Relaxed structures: Fddd Ag2SO4(111) on P42/mnm MgF2(100)

2 cells of Ag2SO4(111) on 6 of MgF2(100), with [1-10] along [001]; the film is strained by +3.7% and +1.3% in the plane and −3.6% along its normal. The learned potential PET-MAD placed the film on the substrate, for up to three pairs of terminations. DFT then relaxed up to 6 Å on each side of the interface, with the rest of the substrate held and the rest of the film rigid, and the same atoms of each slab alone.

The interface (32 Ag, 96 F, 48 Mg, 64 O and 16 S atoms), relaxed in r2SCAN+rVV10:
256
Lattice="-6.0533 0 0 -3.0267 -13.759 0 0 0 50.4" pbc="T T F"
F -6.054 -12.121 7.024
F -3.028 -12.121 7.024
F -6.054 -7.535 7.024
F -3.028 -7.535 7.024
F -6.054 -2.948 7.024
F -3.028 -2.948 7.024
Mg -7.567 -11.522 8.007
Mg -4.541 -11.522 8.007
Mg -7.567 -6.936 8.007
Mg -4.541 -6.936 8.007
Mg -4.541 -2.35 8.007
Mg -1.514 -2.35 8.007
F -6.054 -10.451 8.854
F -3.027 -10.451 8.854
F -6.054 -5.865 8.854
F -3.027 -5.865 8.854
F -6.054 -1.279 8.854
F -3.027 -1.279 8.854
F -7.567 -12.806 9.466
F -4.541 -12.806 9.466
F -7.567 -8.22 9.466
F -4.541 -8.22 9.466
F -4.541 -3.634 9.466
F -1.514 -3.634 9.466
Mg -6.054 -13.756 10.344
Mg -3.028 -13.756 10.344
Mg -6.054 -9.17 10.344
Mg -3.027 -9.17 10.344
Mg -6.054 -4.583 10.344
Mg -3.027 -4.583 10.344
F -7.567 -10.1 11.233
F -4.54 -10.1 11.233
F -4.54 -5.513 11.233
F -1.514 -5.513 11.233
F -4.54 -0.927 11.233
F -1.514 -0.927 11.233
F -6.053 -12.384 11.754
F -3.027 -12.384 11.754
F -6.053 -7.798 11.754
F -3.027 -7.798 11.754
F -6.053 -3.212 11.754
F -3.027 -3.212 11.754
Mg -7.567 -11.466 12.654
Mg -4.54 -11.466 12.654
Mg -4.54 -6.88 12.654
Mg -1.513 -6.88 12.654
Mg -4.54 -2.293 12.654
Mg -1.513 -2.293 12.654
F -6.053 -10.561 13.559
F -3.027 -10.561 13.559
F -6.053 -5.975 13.559
F -3.027 -5.975 13.559
F -6.053 -1.388 13.559
F -3.027 -1.388 13.559
F -7.567 -12.854 14.043
F -4.54 -12.854 14.043
F -7.567 -8.268 14.043
F -4.54 -8.268 14.043
F -4.54 -3.681 14.043
F -1.513 -3.681 14.043
Mg -6.053 -9.173 14.947
Mg -3.027 -9.173 14.947
Mg -6.053 -4.586 14.947
Mg -3.027 -4.586 14.947
Mg -3.027 0 14.947
Mg 0 0 14.947
F -7.567 -10.078 15.852
F -4.54 -10.078 15.852
F -4.54 -5.491 15.852
F -1.513 -5.491 15.852
F -4.54 -0.905 15.852
F -1.513 -0.905 15.852
F -6.053 -12.371 16.336
F -3.027 -12.371 16.336
F -6.053 -7.784 16.336
F -3.027 -7.784 16.336
F -6.053 -3.198 16.336
F -3.027 -3.198 16.336
Mg -7.567 -11.466 17.24
Mg -4.54 -11.466 17.24
Mg -4.54 -6.88 17.24
Mg -1.513 -6.88 17.24
Mg -4.54 -2.293 17.24
Mg -1.513 -2.293 17.24
F -6.053 -10.561 18.145
F -3.027 -10.561 18.145
F -6.053 -5.975 18.145
F -3.027 -5.975 18.145
F -6.053 -1.388 18.145
F -3.027 -1.388 18.145
F -7.567 -12.854 18.629
F -4.54 -12.854 18.629
F -7.567 -8.268 18.629
F -4.54 -8.268 18.629
F -4.54 -3.681 18.629
F -1.513 -3.681 18.629
Mg -6.053 -9.173 19.534
Mg -3.027 -9.173 19.534
Mg -6.053 -4.586 19.534
Mg -3.027 -4.586 19.534
Mg -3.027 0 19.534
Mg 0 0 19.534
F -7.581 -10.109 20.423
F -4.531 -10.098 20.439
F -4.526 -0.925 20.354
F -1.525 -0.92 20.366
F -4.537 -5.529 20.46
F -1.514 -5.524 20.476
F -6.057 -3.216 20.905
F -3.002 -3.204 20.905
F -6.06 -12.396 20.99
F -3.037 -12.425 21.046
F -6.062 -7.844 21.029
F -3.022 -7.836 21.019
Mg -4.513 -2.26 21.739
Mg -1.519 -2.246 21.768
Mg -7.58 -11.442 21.887
Mg -4.551 -11.425 21.91
Mg -7.569 -6.908 21.935
Mg -4.537 -6.926 21.912
F -6.033 -1.265 22.448
F -6.09 -10.452 22.66
F -3.029 -1.297 22.655
F -3.021 -10.488 22.815
F -6.025 -5.944 22.788
F -3.043 -5.943 22.787
F -4.504 -3.601 23.116
F -1.463 -3.506 23.253
F -7.513 -12.703 23.447
F -4.598 -12.717 23.41
F -4.582 -8.182 23.494
F -7.606 -8.144 23.511
Mg -6.052 -0.045 23.873
Mg -5.992 -4.494 24.084
Mg -2.97 -4.497 24.066
Mg -6.104 -9.295 24.183
Mg -3.031 -0.163 24.343
Mg -3.109 -9.269 24.498
F -4.691 -1.069 24.784
F -1.363 -1.022 24.777
F -4.686 -10.256 25.029
F -1.454 -5.217 25.003
F -4.461 -4.709 25.234
F -7.524 -9.974 25.25
O -3.378 -8.117 26.283
O -6.102 -13.62 26.574
Ag -7.372 -7.088 26.553
Ag -6.008 -0.401 26.736
O -5.134 -6.573 26.988
Ag -5.72 -11.267 27.156
O -1.84 -1.87 27.288
O -3.336 -12.009 27.366
S -4.388 -7.797 27.36
O -5.36 -8.907 27.494
Ag -4.181 -4.243 27.596
O -4.226 -1.762 27.604
S -2.96 -0.964 27.595
O -1.952 -5.067 27.656
O -7.678 -10.798 28.627
O -3.647 -7.568 28.631
S -2.849 -11.651 28.728
O -6.193 -3.917 28.846
O -2.736 -0.36 28.935
Ag -7.352 -8.483 28.993
S -1.301 -4.844 28.961
Ag -6.203 -1.543 29.191
O -3.92 -10.904 29.433
O -8.56 -12.893 29.477
O -6.84 -6.141 29.512
O -2.307 -4.273 29.9
Ag -5.967 -12.132 30.088
Ag -4.385 -5.469 30.109
Ag -3.912 -8.966 30.714
Ag -2.513 -2.091 30.729
O -7.44 -8.388 31.416
O -5.891 -10.28 31.515
O -4.378 -3.4 31.515
O -5.925 -1.485 31.453
Ag -8.46 -12.953 31.932
O -4.413 -6.99 31.915
Ag -6.947 -6.073 31.932
O -2.9 -0.11 31.915
O -8.22 -10.552 32.157
S -7.06 -9.622 32.158
O -6.707 -3.672 32.157
S -5.546 -2.743 32.158
S -5.54 -13.505 33.303
O -4.378 -12.579 33.303
S -4.027 -6.625 33.303
O -2.864 -5.699 33.303
Ag -4.139 -10.178 33.533
O -6.672 -9.266 33.548
Ag -2.626 -3.299 33.533
O -5.159 -2.386 33.548
O -6.712 -12.848 33.941
O -5.198 -5.968 33.941
O -3.647 -7.864 34.033
O -2.133 -0.984 34.033
Ag -7.157 -7.227 34.659
Ag -5.644 -0.347 34.659
Ag -6.895 -10.905 35.301
Ag -5.382 -4.025 35.301
O -4.355 -10.263 35.926
O -2.842 -3.384 35.926
O -2.805 -12.16 36.012
O -1.292 -5.28 36.012
O -7.38 -8.87 36.412
Ag -3.861 -7.953 36.428
O -5.867 -1.99 36.412
Ag -2.348 -1.074 36.428
O -5.134 -12.432 36.654
S -3.974 -11.502 36.655
O -3.621 -5.553 36.654
S -2.46 -4.623 36.655
S -6.995 -8.506 37.8
O -5.832 -7.58 37.8
S -5.481 -1.626 37.8
O -4.318 -0.7 37.8
Ag -7.106 -12.059 38.029
O -3.586 -11.146 38.045
Ag -5.593 -5.179 38.029
O -2.073 -4.266 38.045
O -2.112 -7.849 38.438
O -0.599 -0.969 38.438
O -6.614 -9.744 38.53
O -5.101 -2.865 38.53
Ag -4.032 -9.158 39.244
Ag -2.518 -2.279 39.244
Ag -3.624 -12.733 39.848
Ag -2.111 -5.853 39.848
O -4.157 -7.097 40.319
O -2.644 -0.218 40.319
O -7.217 -12.108 40.515
O -5.703 -5.228 40.515
Ag -6.555 -9.742 40.875
Ag -5.042 -2.862 40.875
O -4.146 -10.714 41.14
O -2.633 -3.835 41.14
S -6.739 -13.372 41.156
O -6.387 -7.424 41.246
S -5.226 -6.493 41.156
O -4.873 -0.544 41.246
O -2.586 -9.334 42.43
O -1.073 -2.454 42.43
O -6.186 -13.091 42.502
S -3.644 -10.386 42.518
Ag -2.361 -6.917 42.491
O -4.673 -6.211 42.502
S -2.131 -3.507 42.518
Ag -0.848 -0.038 42.491
O -3.013 -11.609 43.107
O -1.5 -4.73 43.107
Ag -6.776 -10.955 43.348
O -4.77 -9.91 43.345
Ag -5.263 -4.076 43.348
O -3.257 -3.031 43.345

The strained slab of Fddd Ag2SO4(111) alone (32 Ag, 64 O and 16 S atoms), relaxed in r2SCAN+rVV10:
112
Lattice="-6.0533 0 0 -3.0267 -13.759 0 0 0 30.24" pbc="T T F"
Ag -7.327 -7.142 6.742
Ag -5.814 -0.263 6.742
O -3.28 -8.192 6.783
O -1.766 -1.313 6.782
O -6.555 -13.378 7.012
O -5.042 -6.498 7.012
O -3.365 -11.878 7.598
Ag -5.679 -11.181 7.623
S -4.4 -7.708 7.616
O -1.852 -4.999 7.598
Ag -4.166 -4.301 7.623
S -2.886 -0.828 7.615
O -5.451 -8.766 7.727
O -3.938 -1.886 7.727
S -2.816 -11.609 8.948
O -7.703 -10.679 8.867
S -1.303 -4.729 8.948
O -6.19 -3.8 8.866
O -3.884 -7.357 8.981
O -2.372 -0.478 8.981
Ag -7.532 -8.351 9.218
Ag -6.019 -1.471 9.218
O -8.401 -12.881 9.583
O -6.888 -6.001 9.583
O -3.885 -10.999 9.783
O -2.371 -4.12 9.783
Ag -5.947 -12.238 10.27
Ag -4.434 -5.358 10.27
Ag -3.964 -8.946 10.87
Ag -2.451 -2.067 10.87
O -7.447 -8.347 11.574
O -5.933 -1.468 11.574
O -5.898 -10.252 11.653
O -4.384 -3.373 11.653
Ag -8.466 -12.925 12.069
O -4.419 -6.963 12.053
Ag -6.953 -6.046 12.069
O -2.906 -0.083 12.053
O -8.226 -10.525 12.294
S -7.066 -9.595 12.296
O -6.713 -3.645 12.294
S -5.553 -2.716 12.296
S -5.547 -13.478 13.441
O -4.384 -12.552 13.44
S -4.033 -6.598 13.441
O -2.871 -5.672 13.44
Ag -4.145 -10.151 13.67
O -6.679 -9.238 13.685
Ag -2.632 -3.272 13.67
O -5.165 -2.359 13.685
O -6.718 -12.821 14.078
O -5.205 -5.941 14.078
O -3.653 -7.837 14.171
O -2.14 -0.957 14.171
Ag -7.163 -7.2 14.797
Ag -5.65 -0.32 14.797
Ag -6.902 -10.878 15.439
Ag -5.388 -3.998 15.439
O -2.812 -12.133 16.15
O -4.361 -10.236 16.063
O -1.298 -5.253 16.15
O -2.848 -3.357 16.063
O -7.387 -8.843 16.549
O -5.873 -1.963 16.549
Ag -3.867 -7.926 16.566
Ag -2.354 -1.047 16.566
O -5.14 -12.405 16.791
S -3.98 -11.475 16.792
O -3.627 -5.526 16.791
S -2.467 -4.596 16.792
S -7.001 -8.479 17.937
O -5.838 -7.553 17.937
S -5.487 -1.599 17.937
O -4.325 -0.673 17.937
Ag -7.112 -12.032 18.167
O -3.593 -11.119 18.182
Ag -5.599 -5.152 18.167
O -2.079 -4.239 18.182
O -2.119 -7.822 18.575
O -0.605 -0.942 18.575
O -6.62 -9.717 18.668
O -5.107 -2.838 18.668
Ag -4.038 -9.131 19.382
Ag -2.524 -2.252 19.382
Ag -3.63 -12.706 19.985
Ag -2.117 -5.826 19.985
O -4.163 -7.07 20.456
O -2.65 -0.191 20.456
O -7.223 -12.081 20.652
O -5.71 -5.201 20.652
Ag -6.561 -9.714 21.012
Ag -5.048 -2.835 21.012
S -6.745 -13.345 21.293
O -4.153 -10.687 21.278
S -5.232 -6.465 21.293
O -2.639 -3.807 21.278
O -6.393 -7.397 21.384
O -4.88 -0.517 21.384
O -6.192 -13.064 22.639
O -2.592 -9.306 22.568
Ag -2.368 -6.89 22.628
O -4.679 -6.184 22.639
O -1.079 -2.427 22.568
Ag -0.854 -0.011 22.628
S -3.651 -10.359 22.655
S -2.137 -3.48 22.655
O -3.019 -11.582 23.244
O -1.506 -4.703 23.244
Ag -6.782 -10.928 23.485
O -4.777 -9.883 23.482
Ag -5.269 -4.049 23.485
O -3.263 -3.003 23.482
